Relaxed surfaces of Ni4N (Pm-3m)

Miller indices refer to the conventional cell with roughly a = 3.7 Å. A slab's termination, or an adsorbate's site, needn't be the most stable one. Unless it was free, the lattice is the bulk crystal's, which may come from another functional.

A (210) slab (8 N and 32 Ni atoms, net moment 1.5 μB), relaxed in r2SCAN with the first 15 atoms held:
40
Lattice="3.694 0 0 0 8.2873 0 0 0 26.3872" pbc="T T F"
Ni 1.847 3.348 11.13
Ni 0 7.464 11.117
N 1.847 7.482 11.126
Ni 1.847 0.85 11.95
Ni 0 4.994 11.95
Ni 0 2.524 12.784
N 1.847 2.506 12.775
Ni 1.847 6.641 12.77
Ni 0 0.027 13.604
Ni 1.847 4.171 13.604
Ni 1.847 1.701 14.437
Ni 0 5.817 14.423
N 1.847 5.836 14.433
Ni 0 3.348 15.257
Ni 1.847 7.491 15.257
Ni 0 3.604 7.184
Ni 1.847 7.353 7.424
N 1.847 0.842 7.756
Ni 0 1.015 7.843
Ni 1.847 4.994 7.827
Ni 1.847 2.531 8.537
Ni 0 6.589 8.645
Ni 0 4.123 9.513
N 1.847 4.176 9.459
Ni 1.847 0.231 9.559
Ni 0 1.726 10.335
Ni 1.847 5.805 10.333
Ni 0 0.796 16.09
N 1.847 0.885 16.071
Ni 1.847 4.987 16.09
Ni 1.847 2.609 16.782
Ni 0 6.69 16.863
Ni 1.847 0.191 17.819
Ni 0 4.247 17.79
N 1.847 4.25 17.873
Ni 0 1.73 18.425
Ni 1.847 6.05 18.378
Ni 1.847 2.958 19.148
Ni 0 7.696 19.259
N 1.847 7.536 19.403

A (111) slab (10 N and 40 Ni atoms, net moment 3.1 μB), relaxed in r2SCAN with the first 20 atoms held:
50
Lattice="5.2242 0 0 0 9.0734 0 0 0 23.6024" pbc="T T F"
N 0 3.041 10.199
N 2.612 7.586 10.205
Ni 0 0.025 11.27
Ni 2.612 0.025 11.27
Ni 1.306 2.306 11.279
Ni 3.918 2.306 11.279
Ni 0 4.561 11.27
Ni 2.612 4.561 11.27
Ni 1.306 6.817 11.261
Ni 3.918 6.817 11.261
N 2.612 1.537 12.335
N 0 6.082 12.341
Ni 1.306 0.802 13.415
Ni 3.918 0.802 13.415
Ni 0 3.058 13.406
Ni 2.612 3.058 13.406
Ni 1.306 5.313 13.397
Ni 3.918 5.313 13.397
Ni 0 7.594 13.406
Ni 2.612 7.594 13.406
Ni 2.612 2.917 7.133
Ni 0 3.06 7.109
Ni 0 7.457 7.136
Ni 2.612 7.602 7.116
Ni 1.422 0.887 7.167
Ni 3.802 0.887 7.167
Ni 1.19 5.425 7.172
Ni 4.034 5.425 7.172
N 0 0.025 7.984
N 2.612 4.56 7.982
Ni 2.612 1.54 9.134
Ni 0 6.073 9.138
Ni 0 1.473 9.221
Ni 1.327 3.812 9.171
Ni 3.897 3.812 9.171
Ni 2.612 6.012 9.216
Ni 1.281 8.351 9.176
Ni 3.944 8.351 9.176
N 0 0.014 14.503
N 2.612 4.563 14.486
Ni 2.612 1.64 15.446
Ni 0 6.11 15.433
Ni 0 1.588 15.564
Ni 1.314 3.854 15.642
Ni 3.911 3.854 15.642
Ni 2.612 6.021 15.617
Ni 1.386 8.515 15.588
Ni 3.838 8.515 15.588
N 2.612 7.555 16.342
N 0 3.078 16.422

A (211) slab (14 N and 56 Ni atoms, net moment 6.3 μB), relaxed in r2SCAN with the first 30 atoms held:
70
Lattice="8.2873 0 0 -1.6466 8.0943 0 0 0 23.8018" pbc="T T F"
Ni 0 0 10.008
N 4.153 0.002 10.012
Ni 1.674 2.026 10.014
N -0.805 4.051 10.017
Ni 3.348 4.053 10.021
Ni 4.994 6.074 10.014
Ni 5.817 0.34 10.769
Ni 7.464 2.361 10.763
Ni 0.85 4.388 10.769
Ni 2.524 6.414 10.775
Ni 3.348 0.681 11.53
N 7.482 0.679 11.526
Ni 4.994 2.702 11.524
N 2.506 4.724 11.521
Ni 6.641 4.723 11.517
Ni 0.027 6.749 11.524
Ni 0.85 1.016 12.278
Ni 2.524 3.042 12.284
Ni 4.171 5.063 12.278
Ni 5.817 7.084 12.272
N 2.506 1.353 13.031
Ni 6.641 1.351 13.026
Ni 0.027 3.377 13.033
Ni 1.701 5.404 13.039
N 5.836 5.402 13.035
Ni 3.348 7.424 13.033
Ni 4.171 1.691 13.787
Ni 5.817 3.712 13.781
Ni -0.796 5.739 13.787
Ni 0.878 7.765 13.794
Ni 4.98 2.477 7.2
Ni 6.424 4.486 7.234
Ni 0.457 6.985 7.221
Ni 2.722 1.222 7.342
N 1.239 2.356 7.287
N 4.147 6.948 7.26
Ni 5.815 6.878 7.723
Ni 0.378 0.943 7.796
Ni 4.028 5.296 7.809
Ni 2.402 3.51 7.852
Ni 2.896 7.716 8.153
Ni -0.017 3.292 8.385
N 4.143 3.48 8.415
N -0.825 7.375 8.419
Ni 6.471 1.282 8.564
Ni 1.618 5.552 8.634
Ni -0.798 5.679 9.171
Ni 5.782 3.708 9.336
Ni 4.098 1.77 9.374
Ni 0.734 7.847 9.444
Ni 1.535 2.122 14.438
Ni -1.638 8.078 14.447
Ni 3.324 4.051 14.495
Ni 4.865 6.151 14.455
N 5.858 2.012 14.604
N 0.883 6.061 14.607
Ni 5.68 0.338 15.342
Ni 7.477 2.498 15.315
Ni 0.715 4.398 15.375
Ni 2.5 6.518 15.361
Ni 6.605 4.836 15.939
Ni 3.301 0.729 15.997
Ni 4.9 2.793 15.994
N 0.835 2.713 16.131
Ni 0.021 6.819 16.054
N 4.189 6.764 16.134
Ni 0.9 0.917 16.449
Ni 5.966 7.131 16.44
Ni 2.612 3.04 16.488
Ni 4.107 4.943 16.497

A (320) slab (10 N and 40 Ni atoms, net moment 4.7 μB), relaxed in r2SCAN with the first 20 atoms held:
50
Lattice="3.694 0 0 0 13.3359 0 0 0 24.7726" pbc="T T F"
Ni 1.847 5.15 10.573
Ni 0 11.835 10.599
N 1.847 11.823 10.582
Ni 0 1.057 11.1
Ni 1.847 7.725 11.1
Ni 0 3.615 11.601
N 1.847 3.626 11.618
Ni 1.847 10.3 11.626
Ni 0 6.19 12.127
Ni 1.847 12.858 12.127
Ni 1.847 2.08 12.628
N 1.847 8.754 12.637
Ni 0 8.765 12.654
Ni 1.847 4.655 13.155
Ni 0 11.323 13.155
Ni 0 0.545 13.656
N 1.847 0.557 13.673
Ni 1.847 7.23 13.681
Ni 0 3.12 14.182
Ni 1.847 9.788 14.182
Ni 1.847 13.005 7.226
Ni 1.847 3.025 7.826
N 1.847 1.216 8.114
Ni 1.847 5.342 8.233
Ni 0 12.002 8.167
Ni 0 1.376 8.408
Ni 1.847 8.535 8.841
Ni 0 4.004 8.991
Ni 1.847 10.875 8.962
N 1.847 6.782 9.435
Ni 0 6.641 9.505
Ni 1.847 0.095 9.624
Ni 0 9.375 10.042
Ni 1.847 2.526 10.118
Ni 0 5.681 14.693
N 1.847 5.671 14.679
Ni 1.847 12.354 14.808
Ni 0 8.229 15.144
Ni 1.847 1.613 15.249
Ni 0 10.804 15.658
Ni 1.847 4.127 15.829
N 1.847 10.814 15.777
Ni 0 0.105 15.974
Ni 1.847 6.683 16.287
Ni 1.847 9.148 16.568
Ni 0 2.54 16.667
N 1.847 2.6 16.781
Ni 0 5.19 17.011
Ni 0 7.66 17.605
N 1.847 7.777 17.76

A (320) slab (10 N and 40 Ni atoms, net moment 7.6 μB), relaxed in r2SCAN with the first 18 atoms held:
50
Lattice="3.694 0 0 0 13.3359 0 0 0 24.2546" pbc="T T F"
Ni 0 4.638 10.599
N 1.847 4.627 10.582
Ni 1.847 11.289 10.573
Ni 1.847 0.529 11.1
Ni 0 7.196 11.1
Ni 1.847 3.104 11.626
Ni 0 9.754 11.601
N 1.847 9.766 11.618
Ni 1.847 5.662 12.127
Ni 0 12.33 12.127
N 1.847 1.557 12.637
Ni 1.847 8.22 12.628
Ni 0 1.569 12.654
Ni 0 4.127 13.155
Ni 1.847 10.795 13.155
Ni 1.847 0.034 13.681
Ni 0 6.685 13.656
N 1.847 6.696 13.673
Ni 0 13.138 7.239
N 1.847 2.547 7.487
Ni 0 2.429 7.565
Ni 1.847 9.42 7.887
Ni 1.847 11.805 7.997
Ni 0 5.004 8.262
N 1.847 7.679 8.45
Ni 1.847 1.006 8.456
Ni 0 7.595 8.529
Ni 1.847 3.57 8.966
Ni 0 10.365 9.01
Ni 1.847 6.158 9.478
N 1.847 12.822 9.567
Ni 0 12.882 9.63
Ni 0 2.089 10.085
Ni 1.847 8.635 10.118
Ni 0 9.252 14.129
Ni 1.847 2.629 14.161
Ni 1.847 5.064 14.575
Ni 0 11.775 14.695
N 1.847 11.799 14.736
Ni 0 1 15.279
Ni 1.847 7.709 15.263
Ni 1.847 10.175 15.641
Ni 0 3.676 15.776
N 1.847 3.742 15.946
Ni 0 6.258 16.089
Ni 1.847 12.981 16.149
Ni 1.847 1.974 16.425
Ni 0 8.667 16.618
N 1.847 8.774 16.767
Ni 1.847 5.178 17.023

A (221) slab (10 N and 40 Ni atoms, net moment 7.9 μB), relaxed in r2SCAN with the first 20 atoms held:
50
Lattice="5.2242 0 0 2.6121 7.8649 0 0 0 25.6814" pbc="T T F"
Ni 2.612 1.764 10.686
Ni 5.224 1.764 10.686
N 2.612 3.508 11.3
Ni 3.918 7.431 11.297
Ni 6.53 7.431 11.297
Ni 2.612 5.262 11.918
Ni 5.224 5.262 11.918
Ni 1.306 3.094 12.539
Ni 3.918 3.094 12.539
N 2.612 7.017 12.535
Ni 2.612 0.896 13.15
Ni 5.224 0.896 13.15
N 5.224 2.641 13.764
Ni 3.918 6.563 13.76
Ni 6.53 6.563 13.76
Ni 2.612 4.395 14.381
Ni 5.224 4.395 14.381
Ni 1.306 2.226 15.003
Ni 3.918 2.226 15.003
N 5.224 6.149 14.999
Ni 5.224 6.923 7.293
Ni 2.612 7.03 7.295
N 5.224 0.932 7.632
Ni 3.788 4.993 7.755
Ni 6.661 4.993 7.755
Ni 5.224 2.64 8.173
Ni 2.612 2.804 8.228
Ni 1.368 0.687 8.774
Ni 3.856 0.687 8.774
N 5.224 4.375 8.759
Ni 5.224 6.112 9.541
Ni 2.612 6.164 9.5
N 2.612 0.024 10.053
Ni 3.95 3.908 10.085
Ni 6.498 3.908 10.085
Ni 2.612 0.048 15.557
Ni 5.224 0.065 15.591
Ni 3.882 5.697 16.171
Ni 6.567 5.697 16.171
N 2.612 1.769 16.251
Ni 2.612 3.501 16.859
Ni 5.224 3.454 16.873
N 2.612 5.233 17.507
Ni 1.357 1.313 17.575
Ni 3.867 1.313 17.575
Ni 5.224 6.937 17.99
Ni 2.612 7.05 17.987
N 5.224 0.835 18.516
Ni 4.07 4.807 18.493
Ni 6.379 4.807 18.493

A (110) slab (8 N and 32 Ni atoms, net moment 5.6 μB), relaxed in r2SCAN:
40
Lattice="5.2242 0 0 0 7.4185 0 0 0 24.4283" pbc="T T F"
Ni 1.445 1.78 7.181
Ni 3.779 1.78 7.181
Ni 2.612 0.048 8.335
N 0 1.857 8.267
Ni 0 3.743 8.344
N 0 5.551 8.312
Ni 0 7.349 8.322
Ni 2.612 3.602 8.355
Ni 1.382 5.536 9.444
Ni 3.842 5.536 9.444
Ni 1.248 1.847 9.692
Ni 3.977 1.847 9.692
N 2.612 1.859 10.948
Ni 0 3.763 10.936
N 2.612 5.56 10.87
Ni 0 7.352 10.905
Ni 2.612 7.414 10.873
Ni 2.612 3.712 10.955
Ni 1.268 1.812 12.213
Ni 3.956 1.812 12.213
Ni 1.344 5.606 12.215
Ni 3.88 5.606 12.215
Ni 2.612 0.066 13.524
Ni 0 3.706 13.473
Ni 2.612 3.655 13.492
N 0 5.56 13.48
Ni 0 0.004 13.555
N 0 1.858 13.558
Ni 1.364 5.572 14.737
Ni 3.86 5.572 14.737
Ni 1.23 1.883 14.985
Ni 3.994 1.883 14.985
Ni 2.612 0.07 16.106
N 2.612 1.868 16.116
Ni 2.612 3.676 16.084
Ni 0 3.816 16.074
Ni 0 7.371 16.093
N 2.612 5.561 16.162
Ni 1.167 5.638 17.247
Ni 4.058 5.638 17.247

A (110) slab (8 N and 32 Ni atoms, net moment 9.3 μB), relaxed in r2SCAN with the first 20 atoms held:
40
Lattice="5.2242 0 0 0 7.4185 0 0 0 23.1223" pbc="T T F"
Ni 0 0 9.602
Ni 2.612 0 9.602
N 2.612 1.86 9.602
Ni 0 3.709 9.602
Ni 2.612 3.709 9.602
N 2.612 5.559 9.602
Ni 1.306 1.839 10.908
Ni 3.918 1.839 10.908
Ni 1.306 5.579 10.908
Ni 3.918 5.579 10.908
Ni 0 0 12.214
Ni 2.612 0 12.214
N 0 1.86 12.214
Ni 0 3.709 12.214
Ni 2.612 3.709 12.214
N 0 5.559 12.214
Ni 1.306 1.839 13.52
Ni 3.918 1.839 13.52
Ni 1.306 5.579 13.52
Ni 3.918 5.579 13.52
N 0 1.864 6.96
N 0 5.555 6.96
Ni 0 0 7.082
Ni 0 3.709 7.062
Ni 2.612 3.709 7.23
Ni 2.612 0 7.25
Ni 1.292 1.839 8.23
Ni 3.932 1.839 8.23
Ni 1.292 5.579 8.23
Ni 3.932 5.579 8.23
Ni 2.612 3.709 14.848
Ni 0 0 14.92
Ni 2.612 0 14.852
N 2.612 1.866 14.872
Ni 0 3.709 14.932
N 2.612 5.552 14.872
Ni 1.155 1.797 15.98
Ni 4.069 1.797 15.98
Ni 1.155 5.621 15.98
Ni 4.069 5.621 15.98
